Relaxed structures from a DFT study of a Si dangling bond (backed by three Si, a model of the Pb1 centre) near the interface of Si4O5N2 on Si(001)

They can include metastable forms and reference structures, such as a clean host or a free molecule. Learned potentials proposed many of the starting structures, and made any amorphous part.

A reaction's end (H7N22O55Si154, net moment 1 μB), relaxed in r2SCAN:
238
Lattice="11.5491 0 0 0 11.5491 0 -0.5436 -0.5228 28.8671" pbc="T T T"
O 10.898 7.385 0.037
O 0.421 11.282 0.307
O 3.305 11.268 0.334
Si 10.323 11.408 0.511
Si 9.3 3.83 0.562
O 5.172 6.029 0.597
Si 4.95 11.251 0.643
Si 2.211 3.553 0.663
Si 4.655 7.55 0.671
Si 5.202 3.289 0.831
Si 9.463 7.468 0.983
Si 1.86 11.336 1.151
Si 2.414 7.635 1.296
O 5.721 8.121 1.746
Si 9.575 1.784 1.805
Si 5.496 5.231 2.048
Si 1.79 5.512 2.037
Si 9.573 9.586 1.976
Si 5.494 1.463 2.131
Si 1.848 1.829 2.236
Si 9.409 5.524 2.199
Si 5.601 9.684 2.291
Si 1.858 9.494 2.556
Si 7.597 1.729 3.255
Si 11.361 1.862 3.413
Si 7.422 5.621 3.408
Si 11.406 5.57 3.44
Si 7.656 9.665 3.425
Si 3.672 5.583 3.51
Si 3.714 1.735 3.632
Si 11.329 9.464 3.574
Si 3.79 9.581 3.804
Si 7.513 3.661 4.732
Si 7.522 7.614 4.724
Si 11.371 -0.08 4.815
Si 7.614 -0.042 4.837
Si 11.361 7.496 4.848
Si 3.711 3.699 4.921
Si 11.385 3.707 4.865
Si 3.724 7.516 4.914
Si 3.694 -0.07 5.086
Si 9.493 -0.088 6.226
Si 1.756 3.694 6.242
Si 5.661 3.693 6.219
Si 9.424 3.708 6.172
Si 1.749 7.541 6.21
Si 9.417 7.535 6.17
Si 5.67 7.56 6.212
Si 1.696 -0.111 6.261
Si 5.699 -0.098 6.255
Si 1.725 9.483 7.55
Si 9.455 9.489 7.527
Si 1.743 1.79 7.616
Si 5.651 1.795 7.611
Si 9.467 1.812 7.592
Si 1.756 5.632 7.59
Si 5.662 5.631 7.571
Si 9.432 5.63 7.559
Si 5.637 9.495 7.566
Si 3.696 1.766 8.928
Si 3.709 5.642 8.929
Si 11.367 5.636 8.94
Si 3.665 9.503 8.884
Si 7.552 9.5 8.929
Si 11.37 9.495 8.917
Si -0.166 1.79 8.968
Si 7.553 1.779 8.966
Si 7.547 5.635 8.967
Si 3.67 -0.157 10.292
Si -0.165 -0.15 10.323
Si 7.533 -0.147 10.335
Si -0.158 3.703 10.309
Si 3.696 3.686 10.274
Si 7.534 3.694 10.3
Si -0.163 7.595 10.283
Si 3.67 7.603 10.269
Si 7.543 7.59 10.294
Si 1.784 3.665 11.649
Si 5.605 3.694 11.643
Si 9.451 3.652 11.632
Si 9.474 7.616 11.638
Si 5.593 7.667 11.62
Si 1.773 -0.161 11.693
Si 5.572 -0.151 11.671
Si 9.466 -0.144 11.693
Si 1.757 7.568 11.663
Si 9.49 5.623 12.852
Si 5.543 5.703 12.859
Si 5.566 1.765 13.026
Si 1.763 5.596 12.971
Si 1.754 1.762 13.07
Si 9.449 1.768 13.068
Si 1.809 9.472 13.083
Si 5.621 9.533 13.118
Si 9.455 9.504 13.083
Si 7.523 5.779 14.053
Si -0.207 5.444 14.258
Si 3.698 5.681 14.319
Si 7.483 1.73 14.39
Si 3.68 1.818 14.448
Si -0.146 9.427 14.405
Si -0.178 1.715 14.451
Si 3.716 9.466 14.534
Si 7.56 9.632 14.523
Si 7.325 3.862 15.294
Si -0.124 7.371 15.533
Si 7.525 7.556 15.597
Si -0.185 -0.232 15.816
Si 3.738 -0.096 15.825
Si -0.262 3.618 15.845
Si 3.613 3.813 15.755
Si 3.73 7.482 15.88
Si 7.622 -0.011 16.065
Si 9.064 3.858 16.752
Si 5.621 4.45 16.808
Si 9.483 7.089 16.77
Si 5.772 6.801 16.947
Si 1.683 6.879 16.93
Si 1.747 0.181 17.029
H 1.729 1.679 17.058
Si 1.703 4.376 17.069
Si 5.581 -0.041 17.319
N 9.274 5.433 17.409
Si 9.677 -0.037 17.477
O 8.304 2.768 17.8
O 1.36 7.84 18.237
O 5.361 10.112 18.226
N 5.65 1.343 18.446
O 6.036 3.957 18.36
N 9.766 7.632 18.419
O 10.236 1.119 18.54
O 6.259 6.979 18.515
O 9.47 10.239 18.471
Si 6.898 2.604 18.618
O 1.983 3.713 18.56
Si 9.687 6.004 18.939
Si 1.838 -0.054 19.359
O 11.118 5.428 19.449
Si 9.379 8.935 19.419
N 3.553 -0.106 19.63
O 3.405 8.664 19.578
Si 4.419 9.937 19.56
Si 1.796 8.373 19.689
Si 4.536 1.317 19.801
Si 7.123 7.061 19.881
Si 10.861 1.323 20.039
N 1.039 1.487 19.961
Si 1.919 3.036 20.033
N 7.791 8.661 20.015
O 7.395 2.324 20.128
N 8.468 5.917 20.12
N 1.175 9.989 20.055
N 3.478 2.521 20.585
O 1.34 7.097 20.686
O 7.551 -0.305 20.812
Si 0.432 5.693 20.798
O 10.358 9.023 20.768
O 5.401 9.699 20.825
O 10.594 -0.003 20.92
O 10.14 2.502 20.901
H 6.143 6.835 20.945
O 1.321 4.298 20.977
Si 7.007 9.741 21.065
Si 7.039 1.181 21.243
Si -0.116 10.193 21.172
N 5.359 1.15 21.361
Si 8.995 5.63 21.717
N 10.733 5.856 22.012
H 2.887 0.515 22.1
Si 3.868 1.603 22.08
O 8.616 4.149 22.243
Si 9.245 2.663 22.266
O 7.99 1.642 22.468
O 8.086 6.667 22.578
O 7.31 9.263 22.602
O 0.532 10.368 22.665
Si 7.213 7.81 23.305
O 5.621 7.424 23.361
O 10.166 2.437 23.568
H 1.5 5.17 23.639
O 3.935 2.038 23.656
Si 10.934 6.206 23.68
O 10.714 7.809 23.928
Si 0.996 10.884 24.149
H 7.01 4.389 24.276
N 0.859 5.57 24.313
O 3.188 8.024 24.337
O 2.502 -0.084 24.382
O 9.672 5.567 24.493
O 0.036 0.531 24.635
Si 4.694 7.491 24.683
Si 3.567 1.034 24.921
Si 10.474 1.655 24.94
N 7.808 7.744 24.915
N 7.075 4.939 25.121
N 0.848 9.451 25.094
Si 10.851 8.751 25.241
Si 8.341 6.074 25.279
O 4.897 0.264 25.435
O 4.575 6.003 25.353
O 9.762 9.917 25.413
Si 2.18 8.509 25.521
O 9.194 0.92 25.612
N 5.348 8.607 25.818
O 11.008 2.763 25.978
Si 1.337 5.543 25.962
Si 7.033 8.824 26.032
N 7.257 10.544 26.036
O 3.006 1.949 26.134
Si 5.712 5.123 26.146
O 1.828 7.09 26.328
Si 8.887 11.012 26.251
O 2.471 4.477 26.383
O 10.837 7.811 26.559
O 2.938 9.414 26.607
Si 5.918 -0.087 26.665
N 5.09 3.654 26.777
N 8.788 6.095 26.919
Si 3.396 3.28 27.012
N -0.012 5.237 26.984
Si 4.42 9.11 27.163
O 6.483 1.287 27.311
Si -0.39 3.585 27.348
Si 10.371 6.445 27.312
O 6.245 6.031 27.397
O 7.429 8.359 27.544
H 1.467 7.463 27.729
O 9.251 10.982 27.834
Si 6.078 2.749 27.93
Si 7.582 6.774 27.945
N 5.084 10.523 27.885
O 0.742 2.835 28.198
O 4.245 7.87 28.179
O 9.893 3.6 28.311
O 7.442 3.446 28.448
N 3.199 2.999 28.725
H 0.173 7.697 28.749
O 1.166 7.761 28.659

A reaction's end (H7N22O55Si154, net moment 1 μB), relaxed in r2SCAN:
238
Lattice="11.5491 0 0 0 11.5491 0 -0.5436 -0.5228 28.8671" pbc="T T T"
O 10.894 7.241 0.139
O 0.404 11.341 0.322
O 3.316 11.281 0.336
Si 10.313 11.4 0.501
Si 9.297 3.834 0.565
O 5.242 6.038 0.619
Si 4.958 11.245 0.625
Si 2.18 3.564 0.673
Si 4.676 7.554 0.676
Si 5.184 3.295 0.826
Si 2.372 7.52 0.848
Si 9.464 7.427 0.994
Si 1.856 11.275 1.127
Si 9.566 1.777 1.805
O 5.729 8.107 1.793
Si 9.578 9.559 1.962
Si 5.486 1.461 2.125
Si 5.493 5.228 2.058
Si 1.75 5.532 2.052
Si 1.85 1.786 2.221
Si 9.374 5.504 2.233
Si 5.596 9.677 2.288
Si 1.85 9.406 2.481
Si 7.588 1.718 3.26
Si 11.365 1.843 3.402
Si 7.4 5.595 3.442
Si 7.658 9.658 3.414
Si 3.645 5.574 3.488
Si 11.384 5.553 3.458
Si 11.344 9.433 3.54
Si 3.702 1.716 3.626
Si 3.752 9.54 3.757
Si 7.507 3.637 4.747
Si 7.511 7.607 4.719
Si 7.605 -0.058 4.831
Si 11.349 7.486 4.844
Si 11.372 11.443 4.791
Si 3.703 3.686 4.905
Si 11.38 3.68 4.866
Si 3.716 7.495 4.893
Si 3.668 11.441 5.053
Si 9.492 -0.106 6.21
Si 1.754 3.675 6.234
Si 5.646 3.666 6.217
Si 9.421 3.685 6.177
Si 1.744 7.524 6.196
Si 5.656 7.543 6.201
Si 9.406 7.524 6.163
Si 1.686 11.422 6.249
Si 5.678 11.422 6.231
Si 1.717 9.467 7.54
Si 9.449 9.476 7.524
Si 1.737 1.771 7.61
Si 5.633 1.764 7.6
Si 9.465 1.787 7.59
Si 1.753 5.617 7.583
Si 5.659 5.614 7.564
Si 9.425 5.616 7.555
Si 5.626 9.475 7.559
Si 3.687 1.746 8.926
Si 3.706 5.625 8.922
Si 11.363 5.623 8.933
Si 3.656 9.49 8.876
Si 7.543 9.485 8.921
Si 11.366 9.481 8.91
Si -0.169 1.774 8.965
Si 7.542 1.755 8.955
Si 7.541 5.618 8.963
Si -0.166 -0.166 10.319
Si 3.665 -0.174 10.289
Si 7.527 -0.164 10.329
Si -0.164 3.689 10.302
Si 3.692 3.67 10.267
Si 7.529 3.674 10.29
Si -0.166 7.581 10.278
Si 3.667 7.59 10.258
Si 7.538 7.576 10.288
Si 9.447 3.637 11.625
Si 1.78 3.654 11.644
Si 5.602 3.679 11.638
Si 9.47 7.601 11.635
Si 5.588 7.655 11.615
Si 1.771 -0.175 11.694
Si 5.568 -0.165 11.67
Si 9.463 -0.158 11.688
Si 1.755 7.555 11.66
Si 9.487 5.609 12.847
Si 5.542 5.691 12.854
Si 5.566 1.753 13.025
Si 1.761 5.583 12.968
Si 1.752 1.751 13.066
Si 9.449 1.755 13.063
Si 1.81 9.458 13.085
Si 5.619 9.519 13.117
Si 9.454 9.491 13.08
Si 7.521 5.77 14.047
Si -0.208 5.433 14.255
Si 3.698 5.67 14.315
Si -0.178 1.704 14.448
Si 7.484 1.72 14.387
Si 3.678 1.808 14.445
Si -0.147 9.416 14.403
Si 3.717 9.456 14.534
Si 7.56 9.623 14.519
Si 7.329 3.854 15.29
Si -0.122 7.359 15.53
Si 7.531 7.546 15.593
Si -0.181 -0.242 15.816
Si 3.739 -0.104 15.826
Si -0.262 3.608 15.843
Si 3.613 3.804 15.754
Si 3.735 7.471 15.878
Si 7.623 -0.018 16.065
Si 9.067 3.854 16.753
Si 5.624 4.442 16.805
Si 9.488 7.082 16.775
Si 5.78 6.795 16.949
Si 1.685 6.875 16.933
Si 1.75 0.17 17.033
H 1.732 1.669 17.046
Si 1.704 4.367 17.072
Si 5.582 -0.045 17.322
N 9.285 5.426 17.409
Si 9.683 -0.043 17.481
O 8.303 2.759 17.79
O 1.368 7.843 18.232
O 5.362 10.106 18.22
N 5.651 1.339 18.443
O 6.04 3.952 18.353
N 9.774 7.629 18.417
O 10.243 1.117 18.534
O 6.277 6.973 18.508
O 9.475 10.23 18.466
Si 6.901 2.598 18.617
O 1.986 3.703 18.557
Si 9.698 6 18.945
Si 1.843 -0.059 19.368
Si 9.385 8.93 19.424
O 11.131 5.431 19.451
N 3.559 -0.11 19.627
O 3.411 8.66 19.571
Si 4.425 9.932 19.562
Si 1.802 8.369 19.691
Si 4.539 1.313 19.807
Si 7.133 7.055 19.885
Si 10.865 1.32 20.04
N 1.043 1.481 19.959
Si 1.923 3.031 20.037
N 7.796 8.658 20.014
O 7.401 2.32 20.122
N 8.478 5.913 20.117
N 1.18 9.985 20.057
N 3.483 2.519 20.583
O 1.349 7.094 20.679
O 7.555 -0.305 20.801
Si 0.439 5.692 20.811
O 10.367 9.02 20.768
O 5.41 9.696 20.822
O 10.594 -0.01 20.909
O 10.144 2.5 20.897
H 6.141 6.825 20.935
O 1.322 4.288 20.976
Si 7.016 9.74 21.069
Si 7.047 1.179 21.243
Si -0.109 10.192 21.181
N 5.367 1.152 21.361
Si 9.005 5.636 21.724
N 10.739 5.857 22.016
H 2.9 0.518 22.101
Si 3.878 1.609 22.088
O 8.612 4.151 22.227
Si 9.25 2.67 22.266
O 8.001 1.64 22.463
O 8.099 6.693 22.553
O 7.326 9.274 22.603
O 0.539 10.384 22.666
Si 7.236 7.819 23.314
O 5.649 7.428 23.355
O 10.174 2.455 23.565
O 3.939 2.053 23.658
H 1.268 4.773 23.712
Si 10.949 6.177 23.698
O 10.783 7.771 24.005
Si 1.003 10.901 24.159
H 7.046 4.396 24.304
N 0.856 5.493 24.293
O 3.229 8.08 24.299
O 2.511 -0.065 24.379
O 9.647 5.551 24.458
O 0.05 0.562 24.627
Si 4.712 7.512 24.671
Si 3.578 1.044 24.928
Si 10.484 1.677 24.944
N 7.838 7.753 24.916
N 7.091 4.954 25.145
N 0.868 9.481 25.105
Si 8.369 6.084 25.307
Si 10.884 8.757 25.297
O 4.917 0.275 25.418
O 4.586 6.029 25.354
O 9.786 9.931 25.405
Si 2.203 8.515 25.491
O 9.206 0.933 25.608
N 5.378 8.621 25.807
Si 1.338 5.552 25.95
O 11.009 2.789 25.978
Si 7.059 8.834 26.032
N 7.274 10.558 26.027
O 3.03 1.945 26.156
Si 5.718 5.146 26.151
O 1.792 7.1 26.204
Si 8.903 11.021 26.24
O 2.465 4.461 26.346
O 10.829 7.879 26.648
O 2.968 9.385 26.606
Si 5.932 -0.074 26.654
N 5.084 3.679 26.79
N 8.838 6.13 26.936
Si 3.388 3.299 27.017
N -0.007 5.258 26.988
Si 4.452 9.107 27.16
O 6.484 1.307 27.303
Si -0.397 3.619 27.349
O 6.272 6.043 27.395
Si 10.426 6.493 27.4
O 7.451 8.377 27.548
H 1.253 7.884 27.771
O 9.246 10.997 27.83
Si 6.068 2.762 27.928
Si 7.607 6.787 27.943
N 5.096 10.542 27.874
O 0.718 2.843 28.208
O 4.377 7.897 28.209
O 9.879 3.598 28.312
O 7.422 3.45 28.484
H 2.159 5.938 28.634
N 3.176 3.026 28.74
O 1.146 8.125 28.701

A reaction's end (H7N22O55Si154, net moment 1 μB), relaxed in r2SCAN:
238
Lattice="11.5491 0 0 0 11.5491 0 -0.5436 -0.5228 28.8671" pbc="T T T"
O 10.893 7.271 0.092
H 0.708 8.434 0.081
O 1.673 8.541 0.081
O 0.408 11.309 0.329
O 3.315 11.288 0.353
Si 10.315 11.395 0.507
Si 9.291 3.811 0.553
O 5.361 6.014 0.628
Si 2.461 7.184 0.633
Si 4.956 11.236 0.635
Si 2.187 3.557 0.702
Si 4.721 7.501 0.67
Si 5.18 3.268 0.828
Si 9.455 7.42 0.98
Si 1.859 11.323 1.153
Si 9.567 1.767 1.813
O 5.611 8.068 1.902
Si 9.565 9.55 1.962
Si 5.487 1.443 2.139
Si 5.538 5.19 2.072
Si 1.801 5.498 2.1
Si 1.85 1.804 2.24
Si 9.405 5.49 2.214
Si 5.564 9.668 2.312
Si 1.832 9.491 2.512
Si 7.591 1.702 3.269
Si 11.364 1.841 3.414
Si 7.643 9.638 3.414
Si 3.692 5.545 3.518
Si 7.438 5.569 3.451
Si 11.402 5.554 3.46
Si 11.33 9.433 3.548
Si 3.706 1.701 3.642
Si 3.735 9.537 3.782
Si 7.52 7.589 4.724
Si 7.602 -0.077 4.836
Si 7.526 3.617 4.762
Si 11.358 7.483 4.847
Si 11.36 11.439 4.801
Si 3.725 3.665 4.926
Si 11.39 3.681 4.872
Si 3.724 7.482 4.899
Si 3.661 11.435 5.077
Si 9.485 -0.112 6.222
Si 5.664 3.65 6.233
Si 1.765 3.665 6.243
Si 9.436 3.676 6.191
Si 1.752 7.513 6.201
Si 5.663 7.532 6.208
Si 9.415 7.516 6.169
Si 5.679 11.412 6.243
Si 1.675 11.414 6.261
Si 1.719 9.456 7.547
Si 9.453 9.467 7.532
Si 5.645 1.75 7.615
Si 1.736 1.762 7.62
Si 9.467 1.778 7.604
Si 1.757 5.607 7.591
Si 5.665 5.603 7.572
Si 9.429 5.608 7.564
Si 5.633 9.463 7.568
Si 3.691 1.735 8.932
Si 3.71 5.613 8.929
Si 11.367 5.612 8.942
Si 3.66 9.477 8.882
Si 7.548 9.475 8.931
Si 11.369 9.468 8.919
Si 7.548 1.745 8.972
Si -0.166 1.761 8.977
Si 7.545 5.609 8.972
Si -0.162 -0.18 10.328
Si 3.668 -0.186 10.295
Si 7.533 -0.176 10.341
Si -0.163 3.678 10.311
Si 3.693 3.658 10.274
Si 7.53 3.665 10.302
Si -0.164 7.569 10.287
Si 3.669 7.578 10.266
Si 7.541 7.565 10.297
Si 9.448 3.626 11.635
Si 5.603 3.667 11.647
Si 5.59 7.643 11.623
Si 9.472 7.589 11.644
Si 1.774 -0.189 11.701
Si 5.571 -0.178 11.676
Si 9.467 -0.172 11.698
Si 1.781 3.641 11.65
Si 1.757 7.543 11.668
Si 9.488 5.596 12.856
Si 5.541 5.678 12.862
Si 5.567 1.739 13.032
Si 1.762 5.569 12.975
Si 1.753 1.737 13.073
Si 9.451 1.742 13.072
Si 1.811 9.445 13.093
Si 5.62 9.507 13.124
Si 9.456 9.478 13.09
Si 7.521 5.755 14.054
Si -0.208 5.418 14.262
Si 3.698 5.655 14.322
Si 7.484 1.704 14.395
Si -0.145 9.402 14.413
Si -0.177 1.69 14.456
Si 3.678 1.794 14.452
Si 3.718 9.443 14.541
Si 7.56 9.609 14.527
Si 7.328 3.837 15.297
Si -0.122 7.344 15.537
Si 7.53 7.532 15.599
Si -0.181 -0.255 15.825
Si 3.738 -0.118 15.832
Si 3.612 3.789 15.76
Si -0.262 3.593 15.851
Si 3.733 7.456 15.883
Si 7.622 -0.032 16.075
Si 9.064 3.835 16.76
Si 5.623 4.426 16.811
Si 9.487 7.065 16.78
Si 1.685 6.858 16.938
Si 1.75 0.156 17.04
Si 5.777 6.78 16.951
H 1.733 1.655 17.054
Si 1.704 4.35 17.081
Si 5.579 -0.059 17.33
N 9.28 5.409 17.412
Si 9.681 -0.06 17.492
O 8.301 2.742 17.8
O 1.367 7.826 18.235
O 5.358 10.09 18.223
O 6.039 3.937 18.36
N 9.771 7.61 18.422
N 5.649 1.324 18.454
O 6.27 6.962 18.51
O 9.475 10.21 18.473
O 10.238 1.092 18.555
Si 6.898 2.582 18.627
O 1.987 3.685 18.565
Si 9.691 5.981 18.948
Si 1.841 -0.078 19.374
Si 9.384 8.91 19.43
O 11.124 5.409 19.451
N 3.556 -0.128 19.635
O 3.41 8.641 19.576
Si 4.422 9.915 19.566
Si 1.8 8.349 19.695
Si 4.536 1.297 19.817
Si 7.125 7.041 19.887
N 1.042 1.462 19.967
Si 1.918 3.013 20.045
N 7.794 8.642 20.018
Si 10.865 1.295 20.058
O 7.395 2.306 20.134
N 8.466 5.895 20.117
N 1.179 9.965 20.058
N 3.478 2.501 20.594
O 1.343 7.074 20.68
O 7.553 -0.319 20.806
Si 0.43 5.673 20.813
O 10.366 8.998 20.773
O 5.408 9.681 20.824
O 10.608 -0.032 20.94
O 10.142 2.476 20.911
H 6.129 6.814 20.935
O 1.31 4.268 20.982
Si 7.013 9.725 21.071
Si -0.103 10.161 21.193
Si 7.043 1.163 21.253
N 5.362 1.135 21.372
Si 8.99 5.619 21.724
N 10.723 5.845 22.011
H 2.894 0.497 22.109
Si 3.871 1.589 22.099
O 8.604 4.131 22.228
Si 9.245 2.652 22.276
O 7.998 1.621 22.474
O 8.072 6.669 22.551
O 7.319 9.258 22.605
O 0.558 10.314 22.677
Si 7.214 7.802 23.311
O 5.623 7.428 23.363
O 10.17 2.448 23.578
O 3.928 2.028 23.672
H 1.176 4.66 23.713
Si 10.941 6.153 23.692
O 10.798 7.745 24.02
Si 1.016 10.851 24.165
H 7.019 4.372 24.279
N 0.838 5.437 24.268
O 3.212 8.097 24.346
O 2.52 -0.105 24.392
O 9.628 5.534 24.444
O 0.048 0.519 24.583
Si 4.691 7.513 24.685
Si 3.581 1.008 24.937
Si 10.498 1.637 24.933
N 7.823 7.731 24.911
N 7.065 4.931 25.12
N 0.87 9.462 25.151
Si 8.344 6.057 25.286
Si 10.89 8.732 25.311
O 4.929 0.248 25.414
O 4.565 6.021 25.356
O 9.78 9.899 25.413
O 9.218 0.905 25.605
Si 2.182 8.47 25.567
N 5.376 8.613 25.82
Si 1.323 5.502 25.924
O -0.485 2.714 25.982
Si 7.059 8.819 26.029
N 7.278 10.541 26.035
Si 5.698 5.126 26.134
O 3.038 1.889 26.182
O 1.77 7.031 26.183
Si 8.908 10.998 26.244
O 2.435 4.388 26.31
Si 5.938 -0.086 26.658
O 10.819 7.853 26.659
O 2.957 9.308 26.699
N 5.07 3.663 26.788
N 8.816 6.088 26.918
Si 3.377 3.264 27.016
N -0.039 5.205 26.952
Si 4.47 9.091 27.186
O 6.494 1.302 27.294
Si -0.403 3.571 27.341
Si 10.406 6.442 27.348
O 6.265 6.028 27.368
O 7.468 8.355 27.54
O 9.253 10.984 27.834
Si 6.057 2.748 27.926
Si 7.598 6.763 27.926
N 5.097 10.544 27.883
O 0.698 2.846 28.257
O 9.838 3.534 28.255
H 2.098 5.764 28.328
O 4.499 7.908 28.27
O 7.394 3.451 28.509
N 3.171 3.018 28.747

A reaction's end (H7N22O55Si154, net moment 1 μB), relaxed in r2SCAN:
238
Lattice="11.5491 0 0 0 11.5491 0 -0.5436 -0.5228 28.8671" pbc="T T T"
O 10.912 7.356 0.173
O 3.516 11.255 0.509
Si 2.211 3.533 0.639
Si 9.285 3.86 0.574
O 5.13 6.001 0.56
Si 4.549 7.511 0.635
Si 10.05 11.432 0.608
Si 5.127 11.229 0.705
O 0.104 11.359 0.668
Si 5.224 3.27 0.821
Si 1.829 11.346 0.847
Si 2.262 7.509 1.024
Si 9.454 7.458 1.017
O 5.577 8.03 1.797
Si 9.454 1.831 1.855
Si 5.467 5.232 2.018
Si 1.786 5.474 2.022
Si 9.442 9.556 2.018
Si 1.836 1.751 2.12
Si 5.533 1.473 2.167
Si 9.374 5.523 2.229
Si 1.781 9.439 2.198
Si 5.59 9.597 2.32
Si 7.563 1.752 3.339
Si 11.357 1.832 3.344
Si 11.401 5.54 3.424
Si 7.38 5.597 3.417
Si 11.343 9.448 3.438
Si 3.644 5.541 3.491
Si 7.594 9.591 3.492
Si 3.668 1.694 3.573
Si 3.638 9.541 3.634
Si 11.357 11.429 4.734
Si 7.569 -0.075 4.846
Si 7.485 3.665 4.773
Si 11.378 3.664 4.825
Si 3.67 7.512 4.83
Si 11.358 7.504 4.775
Si 7.487 7.564 4.758
Si 3.686 3.648 4.884
Si 3.626 11.41 4.988
Si 9.425 7.512 6.136
Si 1.739 3.664 6.213
Si 5.614 3.658 6.217
Si 9.426 3.685 6.159
Si 1.725 7.522 6.166
Si 5.598 7.54 6.181
Si 1.662 11.417 6.212
Si 5.624 11.408 6.207
Si 9.488 11.426 6.18
Si 5.616 5.613 7.55
Si 9.434 5.612 7.538
Si 1.702 9.466 7.514
Si 5.6 9.468 7.544
Si 9.446 9.464 7.502
Si 5.608 1.747 7.585
Si 1.721 1.759 7.587
Si 9.457 1.774 7.562
Si 1.737 5.613 7.557
Si 3.666 1.74 8.914
Si 7.53 1.741 8.927
Si 11.368 1.764 8.947
Si 3.678 5.62 8.916
Si 7.525 5.618 8.926
Si 11.36 5.617 8.925
Si 3.635 9.486 8.864
Si 7.531 9.477 8.894
Si 11.358 9.473 8.895
Si 3.65 7.587 10.249
Si -0.174 -0.174 10.305
Si 3.653 -0.179 10.279
Si 7.521 -0.174 10.31
Si -0.171 3.68 10.289
Si 3.674 3.664 10.257
Si 7.517 3.669 10.258
Si -0.171 7.576 10.267
Si 7.527 7.569 10.265
Si 1.768 3.647 11.638
Si 9.434 3.634 11.605
Si 5.595 3.676 11.619
Si 5.58 7.65 11.599
Si 9.46 7.596 11.617
Si 1.761 -0.181 11.686
Si 5.562 -0.17 11.655
Si 9.454 -0.166 11.674
Si 1.744 7.552 11.656
Si 9.48 5.604 12.834
Si 5.536 5.687 12.841
Si 5.563 1.75 13.012
Si 9.442 1.751 13.048
Si 1.755 5.579 12.963
Si 1.746 1.745 13.06
Si 1.803 9.454 13.081
Si 5.615 9.513 13.105
Si 9.448 9.484 13.068
Si 7.516 5.767 14.038
Si -0.215 5.432 14.247
Si 3.696 5.666 14.309
Si -0.185 1.702 14.439
Si 7.481 1.718 14.378
Si 3.675 1.804 14.437
Si -0.154 9.412 14.398
Si 3.715 9.451 14.527
Si 7.557 9.615 14.511
Si 7.332 3.853 15.286
Si -0.124 7.357 15.529
Si 7.533 7.54 15.591
Si 3.615 3.801 15.748
Si -0.183 -0.244 15.81
Si 3.739 -0.108 15.819
Si -0.262 3.607 15.834
Si 3.737 7.467 15.876
Si 7.625 -0.023 16.055
Si 9.072 3.853 16.75
Si 5.627 4.438 16.801
Si 9.49 7.076 16.779
Si 1.686 6.877 16.932
Si 1.75 0.163 17.029
H 1.733 1.662 17.049
Si 5.785 6.791 16.953
Si 1.705 4.367 17.066
Si 5.587 -0.05 17.312
N 9.29 5.421 17.421
Si 9.686 -0.046 17.479
O 8.31 2.751 17.781
O 1.372 7.841 18.238
O 5.37 10.104 18.217
O 6.047 3.947 18.35
N 5.659 1.335 18.434
N 9.779 7.626 18.421
O 10.249 1.11 18.538
O 6.292 6.963 18.513
O 9.483 10.229 18.47
Si 6.909 2.593 18.608
O 1.983 3.707 18.556
Si 9.707 5.999 18.954
Si 1.85 -0.06 19.367
Si 9.393 8.93 19.427
O 11.138 5.435 19.471
N 3.566 -0.11 19.623
O 3.421 8.661 19.571
Si 4.435 9.933 19.558
Si 1.812 8.369 19.695
Si 4.548 1.313 19.794
Si 7.144 7.053 19.891
Si 10.874 1.319 20.039
N 1.052 1.482 19.959
Si 1.93 3.034 20.034
N 7.805 8.657 20.018
O 7.412 2.317 20.114
N 8.496 5.918 20.138
N 1.193 9.985 20.075
N 3.493 2.52 20.574
O 1.366 7.096 20.69
O 7.569 -0.306 20.808
Si 0.455 5.696 20.824
O 10.375 9.022 20.774
O 5.419 9.7 20.821
O 10.611 -0.006 20.922
O 10.153 2.501 20.893
H 6.153 6.827 20.944
O 1.337 4.292 20.982
Si 7.024 9.741 21.071
Si 7.057 1.181 21.237
Si -0.101 10.192 21.192
N 5.377 1.151 21.349
Si 9.028 5.645 21.743
N 10.767 5.874 22.046
H 2.908 0.523 22.099
Si 3.891 1.61 22.075
O 8.646 4.156 22.245
Si 9.266 2.667 22.265
O 8.007 1.65 22.46
O 8.11 6.691 22.575
O 7.333 9.273 22.606
O 0.529 10.377 22.695
Si 7.242 7.822 23.324
O 5.65 7.445 23.376
O 3.967 2.052 23.645
O 10.195 2.427 23.556
H 1.404 4.92 23.739
Si 10.977 6.189 23.731
O 10.794 7.785 24.056
Si 1.012 10.909 24.172
H 7.1 4.388 24.341
O 2.521 -0.055 24.382
N 0.886 5.533 24.355
O 3.233 8.095 24.361
O 9.674 5.559 24.482
O 0.067 0.563 24.684
Si 4.722 7.517 24.699
Si 3.592 1.061 24.918
N 7.847 7.762 24.927
Si 10.49 1.689 24.957
N 7.126 4.965 25.17
N 0.89 9.503 25.162
Si 8.398 6.099 25.33
Si 10.903 8.768 25.341
O 4.907 0.275 25.444
O 4.61 6.029 25.366
O 9.816 9.95 25.473
O 9.214 0.942 25.622
Si 2.212 8.509 25.561
N 5.38 8.628 25.833
O 10.977 2.831 25.978
Si 1.368 5.589 26.017
Si 7.067 8.843 26.037
N 7.277 10.564 25.996
O 3.027 1.98 26.121
Si 5.745 5.15 26.166
O 1.852 7.117 26.309
Si 8.888 11.04 26.265
O 2.497 4.503 26.418
Si 5.954 -0.067 26.656
O 10.902 7.93 26.718
O 2.984 9.45 26.654
N 5.109 3.678 26.785
Si 3.414 3.301 27.023
N 0.011 5.285 27.035
N 8.878 6.173 26.956
Si 4.493 9.124 27.203
O 6.522 1.315 27.281
Si -0.386 3.637 27.362
O 6.295 6.057 27.407
Si 10.461 6.537 27.445
H 1.943 10.459 27.38
H 0.353 10.732 27.487
O 7.462 8.396 27.554
Si 6.1 2.766 27.918
N 5.174 10.539 27.899
O 1.216 10.941 27.865
O 9.19 11.027 27.86
Si 7.627 6.808 27.958
O 0.768 2.848 28.151
O 4.341 7.901 28.218
O 7.457 3.483 28.429
O 9.929 3.591 28.373
N 3.215 2.968 28.727
